Relaxed structures from a DFT study of an O vacancy near the interface of amorphous HfO2 on amorphous Al2O3

They can include metastable forms and reference structures, such as a clean host or a free molecule. Learned potentials proposed many of the starting structures, and made any amorphous part.

A periodic cell (Al52Hf40O157, charge +2), relaxed in HSE06:
249
Lattice="11 0 0 0 11 0 0 0 23.3476" pbc="T T T"
Al 7.779 5.732 0.033
O 0.758 4.578 0.051
Hf 0.072 6.627 0.086
Hf 4.687 2.377 0.336
Hf 1.191 9.532 0.356
O 9.677 3.119 0.478
O 3.743 5.522 0.495
O 2.395 0.219 0.569
O 7.105 7.255 0.686
Hf 8.197 1.869 0.797
Hf 4.564 10.026 0.934
O 10.113 8.359 1.029
Hf 8.077 8.942 1.031
O 1.74 7.589 1.129
O 4.413 7.897 1.3
O 8.678 0.012 1.517
O 7.533 4.992 1.646
O 1.015 2.031 1.673
Hf 5.29 5.973 1.845
O 6.37 9.858 1.79
O 5.054 3.88 1.898
O 4.36 1.354 1.961
Hf 0.16 3.929 2.023
O 10.455 5.963 1.999
O 1.02 9.636 2.412
O 3.533 10.059 2.618
Hf 2.429 0.836 2.735
O 6.958 1.647 2.705
O 1.708 4.383 3.042
Hf 10.691 8.014 2.989
Hf 2.853 8.15 3.043
O 8.488 8.911 3.102
O 9.633 3.591 3.335
O 3.859 6.392 3.292
Hf 7.622 10.87 3.328
Hf 5.283 2.786 3.492
Hf 8.28 5.203 3.452
O 6.538 6.45 3.549
O 1.295 7.096 3.817
O 3.592 1.872 4.163
O 9.408 6.854 4.215
O 1.333 0.874 4.438
O 7.176 3.693 4.358
O 9.068 0.734 4.534
O 4.541 4.337 4.588
Hf 2.529 5.278 4.582
Hf 7.499 7.936 4.735
O 10.741 9.073 4.842
O 3.233 8.731 4.893
O 6.702 9.905 4.928
Hf 8.984 2.767 5.122
Hf 10.88 10.989 5.447
O 1.978 3.544 5.594
Hf 5.594 5.646 5.718
O 7.674 5.951 5.716
O 9.861 4.53 5.886
O 5.785 7.698 5.858
Hf 10.512 7.277 6.028
O 4.352 0.341 6.106
Hf 2.701 1.661 6.087
O 1.1 5.947 6.093
Hf 4.573 9.3 6.137
O 10.49 2 6.327
O 8.65 8.421 6.278
O 3.689 6.069 6.383
O 1.46 10.962 6.802
O 8.052 2.978 6.904
Hf 0.613 3.998 7.018
O 4.429 2.776 7.142
O 0.836 8.256 7.263
O 9.848 10.594 7.346
Hf 8.368 4.96 7.442
O 6.208 4.995 7.541
Hf 7.836 9.766 7.478
Hf 5.515 1.127 7.645
O 7.596 0.729 7.666
Hf 2.365 6.95 7.691
O 1.691 2.376 7.837
O 9.701 6.611 7.761
O 5.804 9.98 7.82
O 3.59 8.676 7.86
Hf 9.349 1.702 8.117
O 10.016 3.731 8.41
O 1.59 5.177 8.362
Hf 0.606 9.984 8.386
O 3.874 0.701 8.789
Hf 4.91 4.033 8.806
O 6.027 2.374 9.168
O 8.279 9.083 9.239
O 10.98 0.788 9.368
O 4.126 5.892 9.412
O 8.318 5.403 9.489
Hf 4.239 9.784 9.527
Hf 2.176 1.675 9.688
O 3.183 3.49 9.733
O 1.972 7.227 9.803
Hf 9.381 7.237 9.774
O 2.084 10.291 9.78
O 10.875 8.692 9.852
O 8.875 2.109 10.018
O 5.761 8.409 10.111
Hf 2.134 5.216 10.299
O 0.782 3.71 10.536
Hf 9.555 4 10.527
O 5.801 10.897 10.493
O 5.529 3.958 10.955
O 10.489 5.993 10.964
Hf 4.628 7.014 11
Hf 7.276 9.562 11.043
Hf 5.551 1.83 11.061
O 3.536 8.761 11.209
Hf 10.182 0.819 11.342
O 3.645 1.477 11.277
Hf 1.423 8.799 11.289
O 8.399 7.817 11.439
O 1.247 1.417 11.625
O 8.236 0.237 11.782
O 3.156 5.96 12.003
O 10.15 2.692 12.117
O 8.25 4.383 12.069
O 6.217 6.422 12.093
O 10.994 10.072 12.108
Al 0.856 3.153 12.24
Al 6.531 4.668 12.165
Al 10.722 6.233 12.735
Al 2.714 1.19 12.782
O 6.504 2.078 12.797
O 1.072 7.419 12.804
Al 7.556 7.297 12.975
O 6.895 9.05 12.97
O 0.654 4.764 13.065
O 2.142 10.47 13.275
Al 8.14 1.291 13.377
O 2.229 2.896 13.37
O 9.081 6.298 13.548
O 4.306 0.626 13.596
Al 2.705 6.624 13.622
O 9.864 0.72 13.66
O 6.608 4.538 13.937
Al 0.366 10.644 13.889
Al 8.397 4.504 14.025
O 3.548 8.182 13.985
Al 5.653 1.492 14.272
O 8.657 2.769 14.327
Al 3.611 10.017 14.27
O 4.39 5.832 14.465
O 7.046 0.408 14.552
Al 1.527 4.1 14.672
O 6.776 7.323 14.738
Al 6.853 9.629 14.659
O 0.887 1.194 14.907
Al 10.255 2.104 14.925
Al 4.897 7.499 15.006
O 1.953 5.846 15.057
Al 5.373 4.572 15.169
O 10.828 9.626 15.215
O 10.837 3.82 15.321
O 5.184 9.478 15.272
O 5.229 2.741 15.465
O 8.244 9.16 15.64
O 8.446 5.198 15.807
O 3.175 10.904 15.767
Al 8.219 7.3 15.908
Al 2.219 1.384 16.041
O 2.414 3.226 15.982
O 9.99 7.072 16.21
O 9.682 1.208 16.331
Al 10.27 5.195 16.432
Al 9.322 10.415 16.367
Al 0.056 8.452 16.509
O 4.292 7.304 16.663
Al 2.322 6.277 16.795
O 5.862 4.885 16.891
Al 4.363 10.339 17.017
O 1.641 7.935 17.131
Al 5.554 2.383 17.233
Al 7.648 4.691 17.343
O 0.769 5.499 17.325
O 7.285 2.87 17.389
O 5.406 0.693 17.493
O 7.347 7.154 17.478
O 8.039 0.009 17.609
Al 8.559 1.678 17.572
O 10.357 9.702 17.632
O 2.55 1.591 17.742
Al 2.555 3.424 17.773
Al 5.603 7.614 17.793
O 9.627 4.412 17.946
O 3.219 5.179 17.898
O 5.502 9.321 17.985
O 2.965 10.118 18.172
O 4.446 3.181 18.446
Al 4.929 4.993 18.46
Al 2.141 8.696 18.647
Al 6.787 10.359 18.626
O 1.197 3.556 18.95
Al 0.199 5.052 18.999
O 9.161 2.087 19.148
O 7.643 5.156 19.079
Al 2.713 0.543 19.24
O 5.315 6.597 19.171
Al 10.714 10.419 19.213
Al 7.995 7.035 19.259
O 0.885 0.672 19.525
O 9.708 6.992 19.487
O 7.579 8.941 19.455
Al 8.85 3.881 19.583
O 0.725 9.049 19.636
O 1.13 6.312 19.898
O 3.091 7.973 19.91
O 6.727 0.475 20.112
Al 1.034 2.322 20.194
O 2.784 2.018 20.3
O 5.405 4.47 20.282
Al 4.008 3.248 20.369
Al 0.024 7.625 20.377
O 9.489 10.821 20.399
Al 8.3 1.305 20.54
O 10.293 4.308 20.53
O 3.821 10.681 20.51
Al 2.714 6.367 20.705
O 7.914 3.081 20.906
Al 5.739 6.142 20.981
O 7.254 7.06 20.984
O 3.019 4.597 21.064
Al 3.991 8.935 21.13
Al 5.306 0.35 21.25
Al 7.233 8.803 21.158
O 5.104 2.306 21.429
Al 6.436 3.552 21.629
O 5.661 9.439 21.604
O 4.338 7.035 21.702
O 0.468 2.438 21.887
O 0.087 8.183 22.081
Al 9.576 10.64 22.134
O 8.494 1.023 22.341
Al 10.36 3.897 22.302
O 1.953 6.412 22.345
O 6.412 5.149 22.422
O 8.376 9.35 22.41
O 9.425 5.569 22.744
Al 2.521 4.635 22.821
O 3.107 9.027 22.771
O 0.08 0.008 22.932
O 5.158 0.474 23.029
O 2.814 2.875 23.174
Al 1.326 1.597 23.28
O 6.659 2.781 23.322
Al 3.29 7.216 23.323

A periodic cell (Al52Hf40O157, charge +1, net moment 1 μB), relaxed in HSE06:
249
Lattice="11 0 0 0 11 0 0 0 23.3476" pbc="T T T"
O 0.768 4.539 0.136
Hf 0.059 6.578 0.21
Hf 1.206 9.523 0.339
Hf 4.701 2.316 0.378
O 2.423 0.196 0.52
O 9.685 3.084 0.505
O 3.766 5.484 0.515
O 7.126 7.247 0.641
Hf 8.186 1.846 0.782
Hf 4.544 10.004 0.929
O 1.754 7.617 1.15
O 10.08 8.254 1.131
Hf 8.088 8.933 1.06
O 4.439 7.847 1.304
O 8.619 10.985 1.47
O 7.492 4.972 1.582
O 1.019 1.966 1.678
Hf 5.366 5.889 1.828
O 6.341 9.827 1.779
O 5.065 3.799 1.916
O 4.407 1.212 1.968
O 10.21 5.69 2.013
Hf 0.124 3.816 2.116
O 0.924 9.828 2.36
O 7.061 1.742 2.633
O 3.472 9.97 2.597
Hf 2.396 0.755 2.737
Hf 2.914 8.041 3.044
O 1.671 4.42 3.055
Hf 10.696 8.283 3.128
O 8.466 8.999 3.142
Hf 8.428 5.262 3.316
O 3.92 6.321 3.305
Hf 7.459 10.868 3.322
O 9.602 3.515 3.508
O 6.62 6.452 3.489
Hf 5.302 2.717 3.56
O 1.237 7.171 3.711
O 3.552 1.835 4.131
O 9.427 6.943 4.189
O 7.107 3.863 4.326
O 1.314 0.871 4.441
O 8.99 0.588 4.504
O 4.531 4.265 4.598
Hf 2.608 5.214 4.604
Hf 7.483 7.928 4.733
O 6.451 9.809 4.778
O 3.261 8.625 4.903
O 10.774 9.148 4.939
Hf 8.569 2.546 5.019
Hf 10.831 0.081 5.477
O 1.961 3.537 5.578
Hf 5.694 5.568 5.68
O 7.734 6.016 5.744
O 5.778 7.61 5.845
Hf 4.658 9.298 6.042
O 4.272 0.312 6.102
Hf 2.673 1.647 6.075
O 10.045 5.043 6.119
O 1.296 6.051 6.054
Hf 10.495 7.162 6.091
O 10.352 2.087 6.187
O 8.61 8.563 6.233
O 3.795 5.944 6.437
O 1.441 0.007 6.816
O 8.12 3.135 6.877
Hf 0.648 4.095 7.008
O 4.406 2.806 7.083
O 0.872 8.22 7.306
O 9.89 10.649 7.393
O 7.664 0.813 7.506
Hf 5.563 1.178 7.483
O 6.268 5.002 7.543
Hf 8.423 5.076 7.484
Hf 7.918 9.823 7.555
Hf 2.49 6.971 7.659
O 1.651 2.401 7.824
O 3.672 8.697 7.828
O 5.874 10.043 7.755
O 9.585 6.87 7.863
Hf 9.4 1.787 8.074
O 10.067 3.781 8.416
O 1.546 5.279 8.379
Hf 0.64 9.957 8.373
O 3.91 0.748 8.735
Hf 4.911 4.048 8.725
O 6.031 2.378 9.071
O 8.357 9.217 9.345
O 0.012 0.816 9.368
O 4.143 5.899 9.37
O 8.367 5.448 9.54
Hf 4.273 9.844 9.47
Hf 2.197 1.668 9.645
O 3.186 3.508 9.697
O 2.124 10.324 9.752
O 2.126 7.283 9.864
Hf 9.413 7.31 9.862
O 10.95 8.701 9.904
O 8.885 2.152 9.986
O 5.785 8.436 10.068
Hf 2.175 5.239 10.289
Hf 9.58 4.035 10.527
O 5.824 10.927 10.469
O 0.791 3.776 10.56
O 5.573 3.977 10.886
Hf 4.592 7.081 10.946
Hf 5.57 1.869 10.985
O 10.514 6.034 11.007
Hf 7.258 9.601 11.078
O 3.6 8.87 11.23
Hf 10.195 0.838 11.308
O 3.676 1.498 11.267
Hf 1.487 8.851 11.331
O 8.381 7.862 11.494
O 1.268 1.443 11.602
O 8.243 0.273 11.78
O 3.184 5.964 12.011
O 10.161 2.697 12.111
O 8.254 4.409 12.068
Al 6.53 4.714 12.117
O 6.181 6.463 12.067
O 10.994 10.103 12.108
Al 0.865 3.174 12.238
Al 2.724 1.204 12.76
O 6.484 2.078 12.758
Al 10.737 6.256 12.77
O 1.098 7.438 12.825
Al 7.516 7.318 12.993
O 6.854 9.076 13.003
O 0.639 4.768 13.105
O 2.135 10.465 13.243
Al 8.133 1.312 13.358
O 2.229 2.903 13.373
O 4.272 0.638 13.632
O 9.072 6.32 13.568
Al 2.726 6.613 13.635
O 9.845 0.727 13.674
O 6.595 4.566 13.899
Al 0.349 10.657 13.881
Al 8.384 4.522 14.001
O 3.542 8.19 14
Al 5.639 1.518 14.242
O 8.647 2.788 14.314
Al 3.591 10.019 14.271
O 7.034 0.442 14.548
O 4.379 5.849 14.477
Al 1.519 4.089 14.684
O 6.76 7.306 14.749
Al 6.839 9.672 14.678
O 0.875 1.192 14.9
Al 10.238 2.104 14.922
Al 4.893 7.515 15.019
O 1.951 5.837 15.073
Al 5.379 4.592 15.151
O 10.824 9.625 15.214
O 10.834 3.804 15.348
O 5.176 9.489 15.294
O 5.226 2.773 15.431
O 8.235 9.159 15.632
O 8.434 5.192 15.808
O 3.114 10.849 15.779
Al 8.214 7.289 15.899
Al 2.201 1.359 16.044
O 2.407 3.204 15.99
O 9.986 7.066 16.211
O 9.662 1.2 16.326
Al 10.256 5.18 16.442
Al 9.328 10.405 16.357
Al 0.056 8.444 16.505
O 4.303 7.318 16.679
Al 2.293 6.26 16.81
O 5.854 4.881 16.888
Al 4.35 10.318 17.012
O 1.629 7.921 17.147
Al 5.529 2.388 17.199
Al 7.637 4.671 17.341
O 0.743 5.497 17.348
O 5.352 0.707 17.409
O 7.266 2.854 17.38
O 7.357 7.15 17.483
Al 8.533 1.656 17.565
O 10.359 9.691 17.632
O 8.028 10.982 17.605
O 2.51 1.563 17.749
Al 2.545 3.399 17.78
Al 5.614 7.613 17.803
O 9.608 4.39 17.95
O 3.202 5.172 17.901
O 5.512 9.325 18.009
O 2.957 10.085 18.192
O 4.42 3.169 18.428
Al 4.91 4.984 18.455
Al 2.121 8.669 18.674
Al 6.834 10.293 18.659
O 1.184 3.544 18.954
Al 0.176 5.042 19.023
O 9.152 2.058 19.135
O 7.631 5.134 19.078
Al 2.695 0.52 19.246
O 5.322 6.586 19.172
Al 10.705 10.386 19.226
Al 8.006 6.993 19.266
O 0.868 0.643 19.548
O 9.72 6.92 19.51
O 7.618 8.89 19.477
Al 8.836 3.849 19.583
O 0.694 9.004 19.67
O 1.121 6.271 19.947
O 3.069 7.936 19.932
O 6.715 0.443 20.091
Al 1.014 2.31 20.2
O 2.765 1.999 20.295
O 5.37 4.451 20.27
Al 3.985 3.229 20.379
Al 0.012 7.574 20.438
O 9.464 10.787 20.388
Al 8.282 1.284 20.522
O 10.282 4.244 20.544
O 3.802 10.657 20.521
Al 2.699 6.331 20.757
O 7.862 3.047 20.863
Al 5.733 6.113 20.974
O 7.264 7.016 20.994
O 3 4.56 21.106
Al 3.991 8.905 21.128
Al 5.298 0.324 21.238
Al 7.247 8.756 21.182
O 5.081 2.272 21.419
Al 6.406 3.516 21.623
O 5.666 9.399 21.56
O 4.332 6.994 21.705
O 0.49 2.428 21.908
Al 9.558 10.631 22.128
O 0.074 8.106 22.15
O 8.49 1.016 22.306
Al 10.385 3.883 22.341
O 6.41 5.12 22.4
O 1.948 6.372 22.405
O 8.39 9.32 22.423
O 9.452 5.549 22.722
O 3.128 8.993 22.771
Al 2.523 4.6 22.876
O 0.079 10.967 22.899
O 5.188 0.428 23.014
O 2.832 2.839 23.211
Al 1.359 1.585 23.281
O 6.644 2.75 23.293
Al 7.79 5.729 23.327
Al 3.312 7.181 23.345

A periodic cell (Al52Hf40O157, charge +1, net moment 1 μB), relaxed in HSE06:
249
Lattice="11 0 0 0 11 0 0 0 23.3476" pbc="T T T"
Al 3.331 7.212 0.011
O 0.774 4.579 0.089
Hf 0.051 6.62 0.18
Hf 1.22 9.567 0.346
Hf 4.722 2.33 0.393
O 2.426 0.23 0.506
O 9.695 3.121 0.468
O 3.772 5.512 0.531
O 7.104 7.301 0.636
Hf 8.201 1.875 0.791
Hf 4.563 10.04 0.984
O 10.032 8.274 1.112
Hf 8.059 8.989 1.105
O 1.713 7.653 1.19
O 4.434 7.862 1.343
O 8.621 0.016 1.514
O 7.495 5.018 1.536
O 1.031 1.999 1.658
Hf 5.37 5.892 1.846
O 5.081 3.805 1.936
O 6.323 9.857 1.916
O 4.385 1.204 1.964
Hf 0.163 3.858 2.047
O 10.253 5.76 1.987
O 0.853 9.882 2.345
O 7.017 1.745 2.571
O 3.401 9.972 2.585
Hf 2.385 0.783 2.735
O 1.695 4.444 3.037
Hf 2.923 8.028 3.07
Hf 10.701 8.288 3.071
Hf 8.453 5.273 3.245
O 8.483 9.025 3.181
O 9.628 3.528 3.34
O 3.935 6.311 3.344
Hf 7.516 10.964 3.414
O 6.653 6.459 3.504
Hf 5.336 2.693 3.584
O 1.235 7.211 3.786
O 3.565 1.829 4.138
O 9.447 6.925 4.186
O 7.201 3.875 4.326
O 1.308 0.898 4.442
O 9.048 0.775 4.516
O 4.556 4.246 4.633
Hf 2.597 5.176 4.628
Hf 7.538 7.924 4.762
O 3.279 8.681 4.894
O 10.744 9.169 4.909
Hf 8.825 2.8 5.112
O 6.724 9.874 5.085
Hf 10.829 0.096 5.468
O 1.953 3.502 5.58
Hf 5.68 5.597 5.672
O 7.716 6.039 5.812
O 5.776 7.641 5.802
O 9.848 4.553 5.892
Hf 10.537 7.261 6.024
O 4.274 0.288 6.119
Hf 2.684 1.627 6.081
O 1.142 5.933 6.054
Hf 4.626 9.276 6.126
O 10.435 2.047 6.324
O 8.71 8.423 6.305
O 3.735 6.002 6.382
O 1.437 10.992 6.805
O 8.029 3.024 6.961
Hf 0.584 3.999 6.999
O 4.385 2.781 7.114
O 0.88 8.245 7.245
Hf 7.841 9.787 7.439
O 9.845 10.621 7.356
Hf 5.547 1.158 7.518
O 6.213 4.979 7.528
Hf 8.382 4.996 7.456
O 7.612 0.747 7.66
Hf 2.416 6.929 7.664
O 1.67 2.38 7.835
O 9.775 6.605 7.778
O 5.811 10.009 7.82
O 3.637 8.647 7.852
Hf 9.343 1.728 8.122
O 1.588 5.182 8.344
O 10.031 3.75 8.427
Hf 0.603 9.975 8.359
O 3.897 0.72 8.758
Hf 4.889 4.025 8.752
O 6.006 2.364 9.106
O 8.278 9.084 9.216
O 10.979 0.786 9.367
O 4.118 5.89 9.377
O 8.326 5.437 9.5
Hf 4.261 9.812 9.491
Hf 2.199 1.653 9.654
O 3.177 3.484 9.735
O 2.094 10.295 9.745
O 1.995 7.234 9.8
Hf 9.389 7.259 9.766
O 10.889 8.701 9.845
O 8.872 2.134 10.027
O 5.77 8.411 10.09
Hf 2.138 5.22 10.277
Hf 9.566 4.022 10.527
O 5.808 10.894 10.506
O 0.764 3.756 10.551
O 5.553 3.965 10.911
Hf 5.561 1.838 11.009
O 10.488 6.022 10.974
Hf 4.618 7.028 10.961
Hf 7.283 9.565 11.022
O 3.548 8.782 11.191
Hf 10.195 0.828 11.326
O 3.667 1.469 11.275
Hf 1.44 8.803 11.271
O 8.402 7.829 11.437
O 1.263 1.437 11.603
O 8.251 0.237 11.766
O 3.162 5.966 11.994
O 10.156 2.694 12.12
O 8.253 4.4 12.068
Al 6.53 4.684 12.135
O 6.204 6.436 12.073
O 0.005 10.081 12.097
Al 0.859 3.167 12.235
Al 10.723 6.248 12.739
Al 2.72 1.2 12.771
O 6.499 2.073 12.766
O 1.081 7.428 12.803
Al 7.546 7.308 12.963
O 6.892 9.059 12.962
O 0.64 4.771 13.085
O 2.139 10.483 13.268
Al 8.139 1.294 13.353
O 2.224 2.903 13.37
O 4.284 0.643 13.632
O 9.075 6.315 13.552
Al 2.708 6.624 13.619
O 9.857 0.718 13.66
O 6.6 4.554 13.912
Al 0.363 10.647 13.88
Al 8.389 4.511 14.007
O 3.536 8.191 13.992
Al 5.653 1.509 14.253
O 8.649 2.775 14.313
Al 3.596 10.023 14.276
O 7.044 0.42 14.536
O 4.383 5.848 14.466
Al 6.85 9.643 14.647
Al 1.519 4.094 14.677
O 6.769 7.323 14.733
O 0.874 1.194 14.909
Al 10.242 2.102 14.92
Al 4.894 7.515 15.007
O 1.949 5.844 15.065
Al 5.376 4.591 15.154
O 10.83 9.624 15.213
O 10.833 3.812 15.337
O 5.184 9.485 15.27
O 5.232 2.77 15.436
O 8.241 9.161 15.627
O 8.437 5.197 15.8
O 3.13 10.861 15.785
Al 8.217 7.296 15.893
Al 2.206 1.366 16.047
O 2.408 3.213 15.987
O 9.988 7.071 16.206
O 9.657 1.201 16.321
Al 10.259 5.188 16.435
Al 9.324 10.407 16.358
Al 0.058 8.449 16.507
O 4.311 7.323 16.67
Al 2.295 6.269 16.802
O 5.858 4.886 16.888
Al 4.361 10.331 17.018
O 1.638 7.932 17.146
Al 5.535 2.397 17.206
Al 7.644 4.682 17.339
O 0.743 5.511 17.346
O 5.362 0.716 17.418
O 7.272 2.863 17.387
O 7.363 7.156 17.479
Al 8.537 1.659 17.568
O 10.359 9.698 17.631
O 8.033 10.985 17.613
O 2.513 1.574 17.751
Al 2.55 3.411 17.778
Al 5.622 7.62 17.795
O 9.604 4.397 17.939
O 3.206 5.184 17.893
O 5.524 9.331 18.001
O 2.972 10.1 18.199
O 4.421 3.18 18.427
Al 4.913 4.993 18.454
Al 2.133 8.683 18.672
Al 6.839 10.298 18.668
O 1.186 3.563 18.949
Al 0.176 5.063 19.022
O 9.162 2.062 19.137
O 7.635 5.148 19.078
O 5.328 6.599 19.17
Al 10.707 10.401 19.224
Al 2.703 0.534 19.252
Al 8.011 7.003 19.268
O 0.873 0.657 19.545
O 9.729 6.932 19.498
O 7.618 8.891 19.488
Al 8.835 3.854 19.574
O 0.703 9.021 19.659
O 3.076 7.96 19.941
O 1.126 6.287 19.956
O 6.721 0.454 20.098
Al 1.017 2.324 20.189
O 2.768 2.019 20.294
O 5.373 4.461 20.264
Al 3.988 3.245 20.388
Al 0.015 7.598 20.428
O 9.467 10.788 20.393
Al 8.289 1.292 20.531
O 10.277 4.266 20.529
O 3.803 10.678 20.538
Al 2.704 6.362 20.765
O 7.864 3.057 20.857
Al 5.733 6.127 20.969
O 7.278 7.021 21.013
O 3.009 4.59 21.108
Al 3.995 8.926 21.144
Al 7.254 8.766 21.2
Al 5.308 0.334 21.254
O 5.082 2.284 21.43
Al 6.412 3.528 21.626
O 5.673 9.415 21.556
O 4.344 7.017 21.712
O 0.501 2.455 21.894
O 0.07 8.15 22.134
Al 9.562 10.635 22.134
O 8.5 1.027 22.315
Al 10.383 3.911 22.316
O 6.397 5.136 22.392
O 1.967 6.423 22.418
O 8.372 9.35 22.452
O 9.447 5.592 22.701
O 3.146 9.012 22.798
Al 2.54 4.631 22.874
O 0.085 10.991 22.891
O 5.22 0.433 23.037
O 2.854 2.872 23.213
Al 1.374 1.615 23.262
O 6.657 2.77 23.289
Al 7.775 5.801 23.28

A periodic cell (Al52Hf40O157), relaxed in HSE06:
249
Lattice="11 0 0 0 11 0 0 0 23.3476" pbc="T T T"
Al 3.318 7.181 0.02
O 0.77 4.534 0.153
Hf 0.054 6.571 0.25
Hf 1.202 9.528 0.342
Hf 4.717 2.3 0.419
O 2.417 0.193 0.514
O 9.687 3.081 0.504
O 3.769 5.474 0.528
O 7.139 7.268 0.619
Hf 8.184 1.839 0.781
Hf 4.532 10.008 0.97
Hf 8.073 8.957 1.091
O 1.753 7.631 1.161
O 10.061 8.236 1.155
O 4.434 7.836 1.333
O 8.616 10.989 1.461
O 7.471 4.989 1.591
O 1.016 1.964 1.679
O 6.325 9.836 1.807
O 5.068 3.763 1.941
Hf 5.36 5.833 1.854
O 4.392 1.152 1.978
O 10.179 5.64 2.011
Hf 0.082 3.787 2.149
O 0.865 9.897 2.34
O 7.028 1.758 2.544
O 3.415 9.939 2.618
Hf 2.368 0.74 2.747
O 1.629 4.427 3.082
Hf 2.902 8.002 3.066
Hf 10.656 8.383 3.153
O 8.456 9.031 3.167
Hf 8.438 5.259 3.33
O 3.899 6.277 3.316
Hf 7.412 10.926 3.372
O 9.543 3.483 3.514
O 6.602 6.448 3.505
Hf 5.319 2.646 3.631
O 1.174 7.237 3.706
O 3.53 1.812 4.14
O 9.432 6.962 4.181
O 7.083 3.905 4.335
O 9.012 0.581 4.466
O 1.299 0.868 4.452
O 4.531 4.228 4.611
Hf 2.633 5.149 4.621
Hf 7.481 7.927 4.733
O 6.403 9.76 4.759
O 3.271 8.557 4.931
O 10.767 9.176 4.99
Hf 8.42 2.509 5.056
Hf 10.798 0.124 5.488
O 1.94 3.506 5.588
Hf 5.73 5.543 5.654
O 7.765 6.006 5.728
O 5.792 7.578 5.876
O 1.345 6.049 6.046
Hf 4.679 9.28 6.029
O 4.236 0.274 6.108
Hf 2.666 1.624 6.094
O 10.082 5.082 6.138
Hf 10.543 7.174 6.08
O 10.329 2.083 6.211
O 8.594 8.574 6.235
O 3.828 5.879 6.462
O 1.442 0.016 6.831
O 8.117 3.164 6.91
O 4.377 2.811 7.045
Hf 0.656 4.108 7.021
Hf 5.637 1.217 7.314
O 0.924 8.206 7.315
O 9.91 10.631 7.411
O 7.723 0.819 7.468
O 6.295 5.008 7.534
Hf 8.447 5.102 7.483
Hf 7.939 9.826 7.568
Hf 2.555 6.954 7.656
O 5.9 10.087 7.726
O 1.638 2.414 7.842
O 3.712 8.688 7.838
O 9.609 6.91 7.859
Hf 9.427 1.792 8.082
O 10.081 3.796 8.424
O 1.532 5.315 8.397
Hf 0.659 9.942 8.363
O 3.907 0.776 8.703
Hf 4.909 4.038 8.659
O 6.031 2.364 8.987
O 4.143 5.893 9.328
O 0.012 0.809 9.374
O 8.386 9.229 9.363
Hf 4.293 9.896 9.438
O 8.391 5.473 9.536
Hf 2.224 1.654 9.628
O 3.202 3.506 9.697
O 2.137 10.333 9.745
O 2.224 7.297 9.916
Hf 9.433 7.325 9.862
O 10.995 8.684 9.913
O 8.892 2.17 9.997
O 5.795 8.449 10.043
Hf 2.204 5.229 10.29
Hf 9.592 4.051 10.525
O 5.851 10.937 10.453
O 0.796 3.799 10.57
O 5.611 3.981 10.826
Hf 5.588 1.885 10.92
Hf 4.554 7.121 10.896
O 10.521 6.046 11.016
Hf 7.261 9.6 11.073
O 3.631 8.931 11.238
Hf 10.203 0.849 11.301
O 3.704 1.495 11.268
Hf 1.519 8.875 11.344
O 8.382 7.863 11.495
O 1.284 1.453 11.595
O 8.255 0.272 11.772
O 3.209 5.952 12.017
O 6.156 6.485 12.038
O 10.171 2.705 12.116
O 8.253 4.425 12.053
Al 6.526 4.742 12.075
O 10.996 10.113 12.106
Al 0.873 3.181 12.237
Al 2.735 1.211 12.75
O 6.475 2.07 12.723
Al 10.747 6.266 12.773
O 1.115 7.442 12.828
Al 7.499 7.32 12.98
O 6.851 9.082 13.002
O 0.64 4.772 13.116
O 2.133 10.464 13.23
Al 8.127 1.318 13.336
O 2.235 2.908 13.373
O 9.072 6.325 13.567
Al 2.739 6.608 13.635
O 4.252 0.648 13.661
O 9.835 0.73 13.677
O 6.588 4.587 13.864
Al 0.344 10.664 13.875
Al 8.377 4.532 13.976
O 3.536 8.195 14.006
Al 5.634 1.534 14.218
O 8.637 2.798 14.297
Al 3.58 10.02 14.271
O 7.029 0.456 14.533
O 4.376 5.866 14.486
Al 1.517 4.084 14.687
O 6.756 7.303 14.744
Al 6.837 9.69 14.67
O 0.867 1.194 14.896
Al 10.225 2.107 14.913
Al 4.893 7.531 15.023
Al 5.389 4.612 15.133
O 1.95 5.833 15.078
O 10.822 9.628 15.212
O 5.177 9.496 15.291
O 5.23 2.804 15.396
O 10.831 3.801 15.352
O 8.23 9.164 15.624
O 8.425 5.194 15.799
O 3.074 10.812 15.786
Al 8.211 7.289 15.889
Al 2.194 1.345 16.045
O 2.402 3.194 15.994
O 9.982 7.069 16.207
O 9.645 1.201 16.318
Al 9.327 10.405 16.349
Al 10.244 5.175 16.439
Al 0.055 8.447 16.504
O 4.32 7.344 16.687
Al 2.268 6.252 16.814
O 5.852 4.883 16.881
Al 4.349 10.314 17.004
Al 5.513 2.409 17.165
O 1.625 7.919 17.152
O 5.306 0.736 17.324
Al 7.636 4.663 17.334
O 7.256 2.851 17.368
O 0.722 5.501 17.356
O 7.366 7.159 17.484
Al 8.517 1.65 17.559
O 10.357 9.695 17.63
O 8.02 10.973 17.603
O 2.486 1.552 17.751
Al 2.539 3.39 17.785
Al 5.626 7.627 17.811
O 9.591 4.378 17.939
O 3.193 5.176 17.894
O 5.535 9.345 18.019
O 2.965 10.075 18.205
O 4.41 3.174 18.414
Al 4.902 4.99 18.449
Al 2.121 8.661 18.685
Al 6.88 10.254 18.692
O 1.172 3.548 18.954
Al 0.159 5.051 19.036
O 9.147 2.049 19.125
O 7.625 5.128 19.071
O 5.324 6.589 19.171
Al 10.703 10.38 19.232
Al 2.693 0.514 19.252
Al 8.019 6.972 19.268
O 9.74 6.874 19.507
O 7.66 8.864 19.496
O 0.866 0.636 19.561
Al 8.828 3.838 19.579
O 0.682 8.989 19.671
O 3.064 7.933 19.948
O 1.129 6.26 19.963
O 6.713 0.434 20.081
Al 1.011 2.312 20.202
O 2.762 2.003 20.283
O 5.359 4.451 20.265
Al 3.982 3.228 20.389
O 9.456 10.779 20.383
Al 8.274 1.281 20.517
O 10.27 4.229 20.547
Al 0.013 7.557 20.456
O 3.792 10.658 20.534
O 7.839 3.039 20.838
Al 2.701 6.327 20.784
Al 5.734 6.106 20.978
O 7.273 6.996 20.99
O 2.996 4.553 21.123
Al 3.991 8.904 21.141
Al 5.296 0.319 21.244
Al 7.259 8.732 21.204
O 5.078 2.26 21.413
O 5.675 9.39 21.525
Al 6.399 3.507 21.628
O 4.335 6.985 21.713
O 0.504 2.434 21.914
Al 9.547 10.631 22.129
O 0.067 8.087 22.163
O 8.485 1.018 22.29
Al 10.392 3.888 22.356
O 6.415 5.114 22.396
O 1.952 6.37 22.429
O 8.389 9.32 22.435
O 9.454 5.548 22.727
O 3.139 8.988 22.782
Al 2.523 4.592 22.898
O 0.077 10.956 22.877
O 5.19 0.407 23.021
O 2.85 2.832 23.227
Al 1.375 1.594 23.287
O 6.641 2.744 23.277
Al 7.787 5.738 23.336
